Relaxed structures from a DFT study of these cases:
- an O vacancy with added H near the interface of amorphous SiO2 on amorphous InGaZnO4
- an O vacancy near the interface of amorphous SiO2 on amorphous InGaZnO4

They can include metastable forms and reference structures, such as a clean host or a free molecule. Learned potentials proposed many of the starting structures, and made any amorphous part.

A periodic cell (Ga20HIn20O149Si35Zn20, charge +2, net moment 1 μB), relaxed in r2SCAN:
245
Lattice="11 0 0 0 11 0 0 0 26.3236" pbc="T T T"
Si 9.325 10.075 0.094
O 4.756 10.279 0.09
O 7.637 9.971 0.238
O 9.81 0.549 0.359
O 6.746 1.886 0.373
Zn 8.864 2.129 0.492
Zn 0.492 5.821 0.522
O 1.605 7.484 0.501
O 4.677 3.728 0.557
Ga 6.28 0.16 0.731
O 2.177 2.495 0.73
O 2.098 10.406 0.808
In 5.446 5.783 0.902
O 9.591 6.032 0.987
O 6.691 7.447 1.121
O 10.052 9.064 1.162
Zn 3.038 3.888 1.937
In 8.673 7.598 1.864
Ga 0.964 8.778 1.852
O 9.11 3.239 2.065
O 1.119 4.758 2.131
In 1.899 1.011 2.191
O 6.043 10.854 2.511
O 4.318 5.434 2.655
Zn 4.605 9.443 2.683
Ga 10.742 3.637 2.763
O 2.738 8.505 2.831
O 0.005 7.526 3.059
O 0.746 10.297 3.136
O 6.062 2.888 3.233
O 0.49 2.069 3.344
Zn 7.905 2.469 3.293
O 3.499 10.986 3.354
O 3.186 2.603 3.459
O 8.186 8.624 3.611
Zn 3.703 7.035 3.715
Ga 5.557 4.561 3.782
O 7.017 5.687 3.8
Zn 0.871 5.952 3.791
Zn 7.415 10.349 3.851
In 5.029 1.264 4.019
O 8.559 0.906 4.214
Ga 2.241 9.872 4.157
O 5.152 8.293 4.26
O 10.409 4.568 4.395
In 10.641 0.668 4.661
In 9.97 8.214 4.742
Zn 6.851 7.477 4.787
O 2.431 6.199 4.91
Ga 2.561 2.265 5.166
In 8.468 5.018 5.172
O 6.199 10.98 5.305
O 1.734 0.637 5.437
O 4.797 4.69 5.466
O 7.336 3.305 5.722
O 2.664 9.075 5.722
O 10.578 9.879 5.72
O 8.555 7.009 5.761
O 4.256 1.965 5.937
Zn 5.04 9.383 5.974
O 0.182 7.039 6.089
Zn 10.892 3.685 6.188
In 7.856 1.3 6.333
O 10.061 1.933 6.322
O 1.872 3.619 6.299
Ga 3.161 5.063 6.27
Ga 1.881 7.584 6.469
Ga 5.67 3.644 6.761
O 6.216 8.037 6.964
O 9.523 4.863 7.13
In 2.004 10.555 7.279
O 2.975 6.458 7.44
Ga 10.055 6.69 7.52
O 8.2 10.596 7.474
Zn 10.05 9.876 7.574
O 4.237 10.269 7.553
Ga 4.501 1.095 7.672
O 6.112 2.006 7.692
O 6.584 4.968 7.798
O 3.973 4.01 7.912
Ga 7.535 8.924 7.87
O 1.481 8.666 8.142
O 9.217 8.172 8.244
O 2.724 1.367 8.271
Zn 10.32 1.723 8.325
Ga 8.184 4.144 8.263
O 0.286 0.064 8.449
Ga 2.34 3.158 8.414
Zn 5.695 6.724 8.364
O 8.44 2.331 8.549
O 0.518 3.291 8.81
O 0.34 6.21 8.862
In 2.263 7.073 9.384
Ga 6.746 1.792 9.522
O 4.328 7.746 9.453
O 6.827 9.22 9.574
O 5.006 0.847 9.679
In 4.742 9.737 9.687
Zn 4.734 4.322 9.78
Ga 10.81 4.717 9.757
O 8.953 4.923 9.779
Zn 0.772 9.652 9.911
O 3.051 3.156 10.27
O 6.458 3.513 10.299
O 6.196 6.207 10.375
O 2.671 10.152 10.46
O 3.428 5.713 10.62
In 2.991 1.165 10.702
O 10.19 10.419 10.826
In 8.17 10.018 10.877
O 7.444 0.949 11.029
Ga 7.571 5.213 11.001
O 1.349 8.06 11.157
Ga 4.747 6.943 11.266
O 0.622 4.936 11.432
O 9.695 2.517 11.574
Zn 2.525 4.352 11.67
Ga 10.529 0.904 11.882
O 4.761 8.771 11.905
O 1.286 1.51 12.099
O 8.568 6.395 12.137
In 7.636 2.703 12.218
In 0.391 6.818 12.529
O 3.746 0.413 12.55
In 2.734 9.244 12.556
Zn 10.81 3.651 12.674
H 9.064 5.772 12.719
O 7.56 9.404 12.772
O 5.615 2.484 12.971
O 4.638 6.36 13.07
O 9.866 10.978 13.436
Si 4.86 1.111 13.489
Zn 8.402 7.824 13.518
Ga 5.709 9.092 13.52
O 2.972 4.447 13.557
O 2.156 7.112 13.614
O 10.325 8.322 13.569
O 10.308 5.338 13.688
Zn 7.902 0.071 13.946
Si 3.317 6.045 13.929
O 1.296 10.173 13.852
O 5.96 10.992 13.862
Si 10.737 9.784 14.147
In 1.801 1.356 14.186
O 8.251 1.989 14.172
O 10.936 2.531 14.224
O 6.602 7.741 14.479
O 4.026 9.186 14.506
In 4.846 3.741 14.554
O 3.945 1.793 14.673
O 6.398 4.984 14.887
Si 9.551 2.427 15.075
Si 9.757 5.342 15.226
O 8.547 6.433 15.277
Si 6.88 6.417 15.402
O 3.656 5.83 15.543
O 9.193 3.901 15.645
O 10.261 9.848 15.706
Si 4.048 9.531 16.107
O 1.652 1.658 16.168
O 10.984 5.754 16.157
O 9.776 1.403 16.291
O 5.357 10.43 16.375
O 7.87 10.727 16.439
O 2.755 10.33 16.63
Si 9.488 10.875 16.701
O 4.397 3.728 16.805
O 6.52 6.778 16.933
Si 3.56 5.159 17.036
O 4.274 8.219 17.004
Si 6.486 0.14 17.235
O 6.191 1.751 17.21
Si 2.352 0.777 17.29
O 2.054 4.871 17.494
Si 0.542 5.47 17.636
Si 4.886 2.501 17.845
Si 5.294 7.3 17.851
O 3.682 1.458 17.958
O 4.368 5.988 18.152
O 9.899 10.606 18.222
O 0.569 6.93 18.317
O 1.337 0.562 18.524
O 10.604 4.447 18.453
O 6.527 10.613 18.758
O 5.916 8.057 19.144
Si 10.862 0.539 19.161
O 10.106 1.967 19.23
O 5.303 3.176 19.242
O 2.603 8.027 19.582
Si 10.366 3.472 19.731
Si 1.164 7.306 19.759
Si 5.931 9.553 19.835
O 4.378 9.865 20.179
O 3.139 3.952 20.43
O 0.689 3.412 20.643
Si 4.729 3.84 20.605
O 1.352 5.936 20.574
O 0.193 8.314 20.556
O 0.023 10.928 20.635
O 9.14 4.022 20.652
O 5.283 5.348 20.818
Si 3.347 8.795 20.805
Si 1.782 4.482 21.102
O 6.73 9.682 21.219
Si 0.607 9.641 21.405
O 2.217 9.614 21.622
O 4.08 7.647 21.701
O 5.071 2.942 21.897
Si 5.024 6.376 22.044
Si 8.865 3.916 22.248
O 6.481 6.924 22.417
O 7.611 2.955 22.529
O 1.92 4.623 22.697
Si 6.822 10.313 22.734
O 6.131 0.774 22.82
O 8.915 7.976 22.806
Si 6.162 2.373 22.947
O 10.942 9.633 22.858
O 10.226 3.418 22.961
O 8.547 5.361 22.958
O 8.419 10.546 22.987
Si 7.868 6.825 23.194
O 4.367 5.51 23.273
Si 9.461 9.389 23.408
O 6.18 9.345 23.836
Si 2.93 5.022 23.882
O 5.779 2.843 24.462
Si 10.608 3.438 24.538
O 2.388 6.329 24.693
O 0.763 2.344 24.816
O 3 3.678 24.801
O 7.607 6.873 24.805
O 9.598 9.338 25.005
O 3.008 0.902 25.138
O 10.931 4.927 25.145
O 2.869 9.072 25.058
O 9.155 3.173 25.256
Si 2.267 2.351 25.431
In 8.738 5.252 25.635
In 6.242 8.429 25.626
Si 2.796 7.555 25.679
Si 3.164 10.451 25.897
Si 5.961 3.193 26.037
O 4.352 7.254 26.146
O 6.893 4.528 26.259

A periodic cell (Ga20HIn20O149Si35Zn20, charge +3), relaxed in r2SCAN:
245
Lattice="11 0 0 0 11 0 0 0 26.3236" pbc="T T T"
Si 9.352 10.077 0.064
O 7.664 9.99 0.236
O 4.759 10.301 0.15
O 9.863 0.547 0.295
O 6.793 1.91 0.409
Zn 8.92 2.122 0.401
Zn 0.527 5.853 0.482
O 1.646 7.505 0.494
O 4.72 3.729 0.6
Ga 6.312 0.177 0.73
O 2.2 2.509 0.736
O 2.092 10.406 0.802
In 5.483 5.805 0.907
O 9.629 6.052 0.982
O 6.734 7.467 1.118
O 10.089 9.091 1.15
Ga 1.002 8.815 1.822
Zn 3.085 3.905 1.932
In 8.716 7.627 1.855
O 9.203 3.244 1.974
O 1.187 4.795 2.096
In 1.921 1.021 2.176
O 6.089 10.919 2.524
Zn 4.642 9.497 2.643
Ga 10.818 3.662 2.702
O 4.37 5.468 2.672
O 2.782 8.547 2.818
O 0.047 7.566 3.041
Zn 7.993 2.447 3.146
O 0.777 10.325 3.153
O 3.529 0.04 3.339
O 0.557 2.11 3.341
O 6.2 2.935 3.424
O 3.287 2.672 3.498
O 8.229 8.664 3.607
Zn 0.934 5.998 3.744
Zn 3.761 7.09 3.705
Ga 5.583 4.611 3.818
O 7.048 5.735 3.81
Zn 7.456 10.386 3.851
In 5.066 1.304 4.035
Ga 2.292 9.899 4.14
O 8.597 0.961 4.215
O 5.198 8.362 4.242
O 10.467 4.594 4.329
In 10.692 0.716 4.663
In 10.027 8.278 4.72
Zn 6.892 7.534 4.797
O 2.476 6.25 4.894
In 8.551 5.069 5.086
Ga 2.629 2.311 5.188
O 6.246 0.033 5.318
O 1.782 0.694 5.453
O 4.847 4.744 5.515
O 2.722 9.135 5.72
O 10.577 9.942 5.736
O 8.619 7.047 5.753
O 4.318 2.022 5.997
O 7.479 3.451 6.044
Zn 5.06 9.438 5.971
Zn 10.953 3.71 6.119
O 0.24 7.106 6.063
In 7.881 1.316 6.33
O 10.098 1.974 6.321
O 1.917 3.669 6.301
Ga 3.179 5.119 6.257
Ga 1.936 7.641 6.461
Ga 5.641 3.681 6.845
O 6.224 8.056 6.931
O 9.627 4.91 7.042
In 2.028 10.603 7.284
O 3.066 6.527 7.427
Ga 10.072 6.744 7.461
O 8.175 10.62 7.51
Zn 10.041 9.924 7.59
O 4.27 10.308 7.58
Ga 4.526 1.127 7.745
O 6.129 2.047 7.777
Ga 7.536 8.923 7.879
O 3.974 4.065 7.967
Ga 8.214 4.115 7.99
O 6.522 4.961 7.973
O 1.5 8.712 8.124
O 9.232 8.201 8.24
O 2.741 1.407 8.314
Zn 10.365 1.76 8.316
Zn 5.531 6.765 8.27
O 0.306 0.094 8.454
Ga 2.37 3.201 8.46
O 8.491 2.354 8.569
O 0.554 3.313 8.848
O 0.351 6.25 8.821
In 2.227 7.132 9.376
Ga 6.851 1.809 9.532
O 4.287 7.795 9.466
O 8.939 4.961 9.601
O 6.826 9.123 9.598
O 5.018 0.879 9.748
Ga 10.79 4.764 9.699
In 4.763 9.769 9.722
Zn 4.749 4.412 9.824
Zn 0.775 9.707 9.924
O 3.134 3.192 10.322
O 5.969 6.057 10.334
O 2.668 10.182 10.487
O 6.642 3.47 10.601
In 2.979 1.193 10.729
Ga 7.502 5.184 10.699
O 3.279 5.792 10.663
O 10.162 10.437 10.807
In 8.177 9.893 10.922
O 7.452 0.817 10.973
O 1.308 8.091 11.177
Ga 4.645 6.962 11.276
O 0.552 4.924 11.412
O 9.534 2.537 11.673
Zn 2.475 4.366 11.686
Ga 10.435 0.917 11.886
O 4.718 8.783 11.908
O 1.189 1.558 12.053
O 8.189 6.007 12.222
In 7.529 2.409 12.309
In 0.412 6.79 12.543
In 2.688 9.241 12.567
O 3.582 0.458 12.676
Zn 10.793 3.628 12.67
H 8.907 5.506 12.669
O 7.525 9.263 12.797
O 5.544 2.442 13.002
O 4.603 6.386 13.08
O 9.747 10.924 13.402
Zn 8.315 7.63 13.486
O 10.227 8.263 13.493
Ga 5.667 9.009 13.531
Si 4.8 1.076 13.563
O 2.954 4.441 13.57
O 10.252 5.332 13.655
O 2.127 7.098 13.658
O 1.19 10.14 13.801
O 5.927 10.939 13.771
Si 3.301 6.036 13.954
In 1.768 1.3 14.145
Si 10.637 9.727 14.09
Zn 7.846 10.93 14.125
O 10.877 2.467 14.196
O 8.173 1.91 14.255
O 6.535 7.691 14.544
O 3.987 9.162 14.506
In 4.796 3.708 14.623
O 3.967 1.761 14.789
O 6.373 4.927 14.885
Si 9.517 2.382 15.085
Si 9.731 5.315 15.209
O 8.507 6.392 15.263
Si 6.839 6.355 15.435
O 9.173 3.868 15.62
O 3.653 5.808 15.563
O 10.185 9.789 15.659
O 1.621 1.596 16.122
O 10.958 5.729 16.136
Si 4.04 9.506 16.109
O 9.773 1.359 16.294
O 5.337 10.442 16.323
O 7.84 10.711 16.388
O 2.739 10.284 16.638
Si 9.47 10.829 16.686
O 4.376 3.724 16.851
O 6.508 6.674 16.979
O 4.327 8.208 17.003
Si 3.533 5.151 17.068
Si 6.457 0.125 17.22
O 6.169 1.733 17.222
Si 2.327 0.743 17.267
O 2.021 4.854 17.488
Si 0.507 5.45 17.627
O 3.648 1.435 17.942
Si 4.859 2.474 17.867
Si 5.297 7.263 17.881
O 4.319 5.99 18.186
O 9.869 10.562 18.206
O 0.53 6.906 18.312
O 10.572 4.414 18.428
O 1.3 0.538 18.491
O 6.523 10.562 18.723
Si 10.834 0.509 19.144
O 10.084 1.938 19.216
O 5.929 8.021 19.166
O 5.285 3.124 19.271
O 2.575 8.014 19.556
Si 10.352 3.445 19.715
Si 1.141 7.284 19.75
Si 5.926 9.529 19.831
O 4.367 9.842 20.14
O 3.136 3.935 20.448
O 0.683 3.396 20.618
Si 4.726 3.821 20.625
O 9.127 3.997 20.634
O 1.345 5.916 20.565
O 0.176 8.289 20.558
O 0.003 10.901 20.615
O 5.291 5.329 20.805
Si 3.331 8.779 20.774
Si 1.77 4.465 21.102
O 6.713 9.698 21.216
Si 0.598 9.622 21.393
O 2.209 9.602 21.598
O 4.072 7.633 21.666
O 5.074 2.947 21.931
Si 5.023 6.371 22.019
Si 8.869 3.909 22.232
O 6.474 6.93 22.399
O 7.625 2.942 22.539
O 1.913 4.612 22.702
Si 6.818 10.317 22.735
O 6.13 0.777 22.844
O 8.911 7.971 22.777
O 10.25 3.436 22.93
O 8.545 5.357 22.929
O 10.942 9.628 22.851
Si 6.175 2.375 22.966
O 8.416 10.54 22.986
Si 7.867 6.818 23.165
O 4.369 5.51 23.252
Si 9.458 9.376 23.391
O 6.171 9.351 23.839
Si 2.938 5.027 23.872
O 5.807 2.844 24.49
Si 10.634 3.471 24.504
O 2.412 6.341 24.687
O 0.782 2.376 24.815
O 3.027 3.697 24.814
O 7.615 6.868 24.782
O 9.589 9.301 24.991
O 10.95 4.958 25.12
O 2.912 9.086 25.057
O 3.023 0.915 25.151
O 9.171 3.209 25.208
Si 2.285 2.369 25.431
In 8.763 5.277 25.627
In 6.284 8.426 25.613
Si 2.834 7.565 25.668
Si 3.181 10.462 25.904
Si 5.997 3.208 26.056
O 4.389 7.26 26.14
O 6.924 4.545 26.276

A periodic cell (Ga20HIn20O149Si35Zn20, charge +1), relaxed in r2SCAN:
245
Lattice="11 0 0 0 11 0 0 0 26.3236" pbc="T T T"
O 4.751 10.263 0.05
Si 9.302 10.07 0.118
O 7.615 9.955 0.244
O 6.713 1.866 0.342
O 9.771 0.544 0.405
O 4.649 3.722 0.53
O 1.571 7.463 0.508
Zn 8.82 2.127 0.572
Zn 0.466 5.785 0.562
Ga 6.255 0.148 0.734
O 2.155 2.492 0.729
O 2.1 10.414 0.808
In 5.414 5.762 0.894
O 9.564 6.004 0.997
O 6.673 7.415 1.119
O 10.026 9.036 1.165
In 8.653 7.567 1.882
Ga 0.919 8.739 1.884
Zn 2.982 3.881 1.956
O 9.028 3.215 2.147
In 1.859 1.002 2.194
O 1.05 4.727 2.175
O 5.997 10.811 2.5
O 4.268 5.412 2.635
Zn 4.556 9.412 2.706
Ga 10.662 3.619 2.834
O 2.679 8.478 2.841
O 10.945 7.494 3.081
O 0.709 10.281 3.12
O 5.976 2.852 3.151
O 0.445 2.049 3.364
O 3.119 2.565 3.439
O 3.458 10.953 3.357
Zn 7.836 2.518 3.461
O 8.151 8.604 3.608
Ga 5.52 4.524 3.749
Zn 3.636 6.998 3.717
O 6.983 5.639 3.824
Zn 7.375 10.328 3.849
Zn 0.782 5.912 3.85
In 4.99 1.235 4.005
O 8.525 0.859 4.23
Ga 2.187 9.863 4.174
O 5.099 8.241 4.253
O 10.322 4.556 4.459
In 10.597 0.629 4.665
Zn 6.804 7.445 4.751
In 9.912 8.167 4.781
O 2.375 6.161 4.917
Ga 2.497 2.237 5.149
In 8.364 5.01 5.329
O 6.141 10.932 5.289
O 1.701 0.591 5.426
O 4.735 4.624 5.418
O 7.278 3.204 5.558
O 2.622 9.026 5.718
O 10.612 9.822 5.71
O 8.47 7.024 5.777
O 4.196 1.924 5.905
Zn 5.02 9.338 5.97
O 0.126 6.982 6.132
O 10.04 1.891 6.324
O 1.814 3.583 6.293
Zn 10.809 3.677 6.26
Ga 3.126 5.02 6.266
In 7.852 1.265 6.353
Ga 1.834 7.541 6.481
Ga 5.639 3.588 6.701
O 6.185 8.024 6.988
O 9.429 4.817 7.231
In 1.99 10.512 7.272
O 2.956 6.424 7.431
O 8.229 10.523 7.409
O 4.207 10.225 7.543
Ga 4.488 1.05 7.625
O 6.104 1.944 7.603
O 6.602 4.992 7.596
Ga 10.048 6.606 7.611
Zn 10.069 9.804 7.566
O 3.941 3.962 7.852
Ga 7.541 8.878 7.858
O 1.481 8.622 8.153
O 2.72 1.325 8.256
Zn 10.29 1.681 8.332
O 9.216 8.124 8.27
O 0.277 0.024 8.437
Ga 2.308 3.11 8.376
Zn 5.738 6.661 8.364
O 8.416 2.27 8.534
Ga 7.993 4.109 8.509
O 0.495 3.243 8.796
O 0.38 6.14 8.886
In 2.301 7.026 9.389
O 4.379 7.69 9.449
Ga 6.717 1.739 9.508
O 6.845 9.298 9.546
O 5.017 0.81 9.638
Zn 4.704 4.253 9.72
In 4.745 9.694 9.667
Ga 10.796 4.652 9.78
O 8.964 4.966 9.839
O 6.465 3.534 9.905
Zn 0.788 9.627 9.905
O 3.032 3.133 10.232
O 6.374 6.284 10.44
O 2.695 10.133 10.45
O 3.522 5.66 10.605
In 3.022 1.146 10.687
In 8.194 10.116 10.816
O 10.226 10.433 10.831
O 7.454 1.049 11.088
O 1.378 8.053 11.123
Ga 7.715 5.328 11.241
Ga 4.842 6.902 11.265
O 0.657 4.939 11.429
O 9.801 2.53 11.511
Zn 2.54 4.338 11.648
Ga 10.601 0.929 11.866
O 4.792 8.745 11.9
O 1.365 1.504 12.113
O 8.913 6.618 12.106
In 7.715 2.942 12.179
O 3.847 0.394 12.49
In 0.354 6.854 12.473
In 2.768 9.232 12.55
Zn 10.828 3.675 12.682
O 7.592 9.483 12.711
H 9.225 5.948 12.77
O 5.642 2.523 12.909
O 4.659 6.322 13.073
O 9.943 0.027 13.437
Si 4.91 1.144 13.44
O 2.965 4.449 13.544
Zn 8.488 7.965 13.517
Ga 5.754 9.149 13.49
O 2.168 7.127 13.554
O 10.41 8.376 13.625
Zn 7.939 0.2 13.732
O 10.364 5.346 13.719
O 6.004 0.038 13.883
Si 3.309 6.05 13.904
O 1.37 10.214 13.875
O 8.299 2.06 14.116
In 1.84 1.403 14.2
O 10.973 2.562 14.237
Si 10.807 9.844 14.174
O 6.675 7.764 14.388
In 4.886 3.785 14.475
O 4.075 9.207 14.498
O 3.973 1.822 14.616
O 6.402 5.03 14.944
Si 9.574 2.459 15.066
Si 9.787 5.362 15.24
O 8.584 6.459 15.281
Si 6.92 6.474 15.376
O 3.629 5.859 15.524
O 9.218 3.924 15.663
O 10.318 9.911 15.726
Si 4.067 9.566 16.095
O 1.689 1.727 16.184
O 0.007 5.774 16.182
O 9.768 1.439 16.292
O 5.387 10.434 16.398
O 7.898 10.722 16.521
O 2.778 10.388 16.6
Si 9.508 10.91 16.715
O 4.411 3.745 16.769
O 6.541 6.92 16.883
Si 3.585 5.178 17.009
O 4.232 8.253 17.01
O 6.219 1.775 17.202
Si 6.508 0.161 17.256
Si 2.383 0.823 17.288
O 2.089 4.902 17.519
Si 0.573 5.491 17.653
Si 4.914 2.536 17.817
Si 5.298 7.353 17.819
O 3.719 1.486 17.96
O 4.426 6.002 18.107
O 9.951 10.633 18.23
O 0.588 6.953 18.332
O 1.381 0.602 18.534
O 10.636 4.47 18.479
O 6.5 10.671 18.796
O 5.904 8.097 19.13
Si 10.905 0.565 19.167
O 10.132 1.985 19.241
O 5.32 3.225 19.215
O 2.619 8.033 19.616
Si 10.384 3.489 19.747
Si 1.173 7.323 19.776
Si 5.925 9.579 19.846
O 4.377 9.881 20.224
O 3.143 3.972 20.411
Si 4.734 3.857 20.587
O 1.347 5.949 20.589
O 0.202 8.334 20.569
O 0.068 10.955 20.643
O 0.698 3.419 20.67
O 9.153 4.032 20.667
O 5.28 5.362 20.83
Si 3.356 8.8 20.843
Si 1.794 4.495 21.103
O 6.738 9.674 21.226
Si 0.618 9.659 21.422
O 4.087 7.652 21.738
O 2.223 9.612 21.662
O 5.069 2.937 21.866
Si 5.03 6.377 22.069
Si 8.864 3.918 22.26
O 6.491 6.919 22.429
O 7.597 2.968 22.523
O 1.937 4.63 22.694
Si 6.82 10.311 22.738
O 6.126 0.773 22.806
O 8.921 7.983 22.823
Si 6.15 2.373 22.931
O 10.935 9.655 22.866
O 10.205 3.398 22.99
O 8.557 5.365 22.972
O 8.415 10.556 22.99
Si 7.876 6.83 23.213
O 4.376 5.507 23.296
Si 9.457 9.403 23.422
O 6.186 9.341 23.84
Si 2.93 5.02 23.894
O 5.752 2.842 24.439
Si 10.589 3.411 24.57
O 2.376 6.325 24.695
O 0.751 2.318 24.817
O 2.981 3.67 24.798
O 7.61 6.876 24.819
O 9.597 9.364 25.016
O 3.003 0.899 25.131
O 2.834 9.063 25.062
O 10.921 4.902 25.165
O 9.147 3.142 25.304
Si 2.255 2.342 25.434
In 8.72 5.231 25.644
In 6.221 8.426 25.64
Si 2.766 7.55 25.692
Si 3.151 10.447 25.893
Si 5.934 3.179 26.02
O 6.868 4.515 26.237
O 4.323 7.254 26.157

A periodic cell (Ga20HIn20O149Si35Zn20, charge +2, net moment 1 μB), relaxed in r2SCAN:
245
Lattice="11 0 0 0 11 0 0 0 26.3236" pbc="T T T"
Si 9.347 10.073 0.053
O 4.771 10.315 0.108
O 9.858 0.548 0.236
O 7.66 9.997 0.221
O 6.792 1.915 0.396
Zn 8.921 2.121 0.405
Zn 0.53 5.856 0.488
O 1.64 7.515 0.489
O 4.713 3.732 0.589
Ga 6.309 0.183 0.727
O 2.198 2.515 0.726
O 2.11 10.424 0.799
In 5.483 5.811 0.92
O 9.634 6.059 0.981
O 6.749 7.462 1.108
O 10.081 9.102 1.151
Ga 0.998 8.816 1.837
Zn 3.076 3.913 1.934
In 8.727 7.625 1.879
O 9.191 3.252 1.965
O 1.18 4.798 2.092
In 1.938 1.031 2.185
O 6.085 10.912 2.514
Ga 10.809 3.663 2.699
O 4.357 5.463 2.668
Zn 4.643 9.488 2.667
O 2.764 8.544 2.821
O 0.025 7.564 3.039
O 0.775 10.327 3.142
Zn 7.987 2.459 3.156
O 3.535 0.028 3.343
O 0.533 2.1 3.319
O 6.183 2.938 3.396
O 3.261 2.651 3.478
O 8.221 8.665 3.617
Zn 3.745 7.086 3.709
Ga 5.583 4.616 3.816
O 7.045 5.74 3.794
Zn 0.915 5.997 3.759
Zn 7.45 10.388 3.855
In 5.065 1.303 4.035
Ga 2.281 9.906 4.149
O 8.59 0.963 4.207
O 5.188 8.348 4.237
O 10.464 4.592 4.326
In 10.682 0.716 4.661
In 10.017 8.277 4.736
Zn 6.882 7.528 4.811
O 2.466 6.243 4.893
In 8.543 5.065 5.085
Ga 2.622 2.31 5.185
O 6.236 0.026 5.312
O 1.778 0.687 5.437
O 4.841 4.742 5.508
O 2.721 9.129 5.719
O 10.596 9.938 5.737
O 8.611 7.041 5.757
O 4.31 2.02 5.984
O 7.466 3.448 6.026
Zn 5.048 9.434 5.97
Zn 10.946 3.707 6.126
O 0.235 7.096 6.065
In 7.875 1.318 6.333
O 10.092 1.969 6.32
O 1.91 3.667 6.291
Ga 3.174 5.115 6.26
Ga 1.929 7.641 6.468
Ga 5.641 3.685 6.842
O 6.216 8.049 6.917
O 9.62 4.905 7.046
In 2.02 10.603 7.282
O 3.061 6.526 7.427
Ga 10.07 6.735 7.471
O 8.174 10.61 7.493
Zn 10.038 9.921 7.591
O 4.263 10.309 7.576
Ga 4.519 1.129 7.736
O 6.123 2.043 7.766
Ga 7.531 8.915 7.867
O 3.971 4.064 7.96
Ga 8.21 4.117 8.005
O 6.521 4.963 7.969
O 1.497 8.708 8.125
O 9.228 8.197 8.24
O 2.737 1.408 8.304
Zn 10.358 1.758 8.321
Zn 5.531 6.767 8.275
O 0.301 0.093 8.454
Ga 2.367 3.202 8.465
O 8.481 2.351 8.568
O 0.548 3.31 8.845
O 0.349 6.245 8.828
In 2.228 7.122 9.381
Ga 6.836 1.804 9.533
O 4.281 7.792 9.469
O 8.938 4.959 9.614
O 6.813 9.121 9.58
O 5.016 0.884 9.744
Ga 10.79 4.758 9.708
In 4.757 9.769 9.712
Zn 4.755 4.409 9.823
Zn 0.778 9.698 9.918
O 3.132 3.192 10.32
O 5.982 6.074 10.336
O 2.671 10.184 10.486
O 6.627 3.476 10.592
In 2.983 1.194 10.733
Ga 7.502 5.188 10.713
O 3.292 5.786 10.673
O 10.172 10.421 10.813
In 8.179 9.884 10.896
O 7.452 0.815 10.977
O 1.315 8.089 11.18
Ga 4.651 6.963 11.281
O 0.559 4.921 11.419
O 9.551 2.529 11.667
Zn 2.479 4.361 11.691
Ga 10.448 0.908 11.874
O 4.723 8.781 11.916
O 1.199 1.563 12.068
O 8.187 6.013 12.24
In 7.543 2.425 12.297
In 0.408 6.79 12.54
In 2.688 9.242 12.559
O 3.593 0.451 12.68
Zn 10.806 3.616 12.67
H 8.906 5.506 12.682
O 7.528 9.275 12.794
O 5.552 2.437 13.004
O 4.606 6.385 13.093
O 9.774 10.929 13.413
Zn 8.324 7.643 13.475
O 10.236 8.263 13.517
Ga 5.672 9.011 13.535
Si 4.806 1.073 13.568
O 2.961 4.44 13.582
O 10.249 5.322 13.659
O 2.121 7.092 13.668
O 1.208 10.136 13.824
O 5.928 10.937 13.796
Si 3.3 6.038 13.96
Si 10.652 9.728 14.104
Zn 7.86 10.933 14.073
In 1.772 1.304 14.152
O 10.885 2.477 14.216
O 8.18 1.907 14.255
O 6.55 7.694 14.547
O 3.995 9.153 14.52
In 4.806 3.713 14.603
O 3.972 1.763 14.794
O 6.376 4.932 14.91
Si 9.518 2.381 15.091
Si 9.732 5.307 15.21
O 8.518 6.393 15.281
Si 6.852 6.362 15.441
O 9.169 3.866 15.634
O 3.651 5.82 15.574
O 10.198 9.793 15.674
O 1.624 1.592 16.136
O 10.969 5.716 16.133
Si 4.044 9.503 16.116
O 9.771 1.363 16.307
O 5.337 10.44 16.343
O 7.845 10.704 16.409
O 2.744 10.279 16.653
Si 9.472 10.832 16.692
O 4.38 3.723 16.85
O 6.52 6.69 16.986
O 4.326 8.208 17.02
Si 3.542 5.152 17.068
Si 6.464 0.125 17.225
O 6.176 1.734 17.227
Si 2.334 0.739 17.275
O 2.031 4.858 17.502
Si 0.515 5.447 17.622
O 3.655 1.435 17.949
Si 4.864 2.475 17.862
Si 5.304 7.264 17.885
O 4.333 5.985 18.19
O 9.879 10.561 18.212
O 0.528 6.907 18.305
O 10.58 4.415 18.43
O 1.315 0.533 18.508
O 6.523 10.57 18.735
Si 10.843 0.506 19.147
O 10.096 1.937 19.218
O 5.931 8.022 19.175
O 5.288 3.125 19.268
O 2.573 8.021 19.548
Si 10.358 3.445 19.713
Si 1.141 7.288 19.74
Si 5.928 9.532 19.835
O 4.368 9.843 20.149
O 3.139 3.936 20.451
O 0.686 3.402 20.622
Si 4.729 3.818 20.622
O 9.128 3.991 20.627
O 1.351 5.921 20.555
O 0.176 8.289 20.551
O 0.003 10.901 20.622
O 5.297 5.325 20.805
Si 3.33 8.778 20.771
Si 1.774 4.472 21.101
O 6.718 9.701 21.218
Si 0.596 9.619 21.395
O 2.208 9.597 21.598
O 4.064 7.624 21.658
O 5.076 2.939 21.925
Si 5.023 6.369 22.016
Si 8.867 3.909 22.225
O 6.471 6.937 22.39
O 7.627 2.936 22.53
O 1.911 4.63 22.698
Si 6.822 10.314 22.738
O 6.135 0.775 22.849
O 8.907 7.968 22.762
O 10.247 3.442 22.927
O 8.536 5.359 22.902
O 10.942 9.617 22.852
Si 6.176 2.374 22.966
O 8.422 10.537 22.989
O 4.37 5.509 23.248
Si 7.863 6.817 23.157
Si 9.457 9.366 23.391
O 6.178 9.34 23.832
Si 2.937 5.037 23.872
O 5.808 2.852 24.483
Si 10.63 3.481 24.503
O 2.417 6.353 24.682
O 0.78 2.386 24.804
O 3.024 3.703 24.804
O 7.614 6.864 24.771
O 9.581 9.274 24.989
O 3.019 0.924 25.132
O 10.948 4.969 25.113
O 2.909 9.094 25.051
O 9.169 3.218 25.208
Si 2.282 2.375 25.426
In 8.759 5.283 25.641
In 6.284 8.432 25.619
Si 2.833 7.577 25.671
Si 3.186 10.475 25.894
Si 5.993 3.213 26.054
O 4.386 7.268 26.144
O 6.918 4.552 26.27
